Relaxed structures from a DFT study of gaseous SCl3; name: sulfur trichloride

They can include metastable forms and fragments. An ion may have rearranged or come apart. Learned potentials proposed many of the starting structures.

The neutral form of SCl3 (3 Cl and 1 S atoms, doublet), relaxed in ωB97X-D3(BJ):
4
pbc="F F F"
S 0.213 -0.394 -0.194
Cl -1.65 -0.618 -1.252
Cl -0.575 0.225 1.527
Cl 2.011 0.786 -0.081

The cation of SCl3 (3 Cl and 1 S atoms, charge +1, singlet), relaxed in ωB97X-D3(BJ):
4
pbc="F F F"
S 0.174 -0.579 0.125
Cl -1.147 -0.406 -1.31
Cl -0.649 0.373 1.625
Cl 1.622 0.612 -0.439

The anion of SCl3 (3 Cl and 1 S atoms, charge -1, singlet), relaxed in ωB97X-D3(BJ):
4
pbc="F F F"
S 0.14 -0.075 -0.424
Cl -1.95 -0.821 -1.106
Cl -0.492 0.256 1.477
Cl 2.302 0.641 0.052
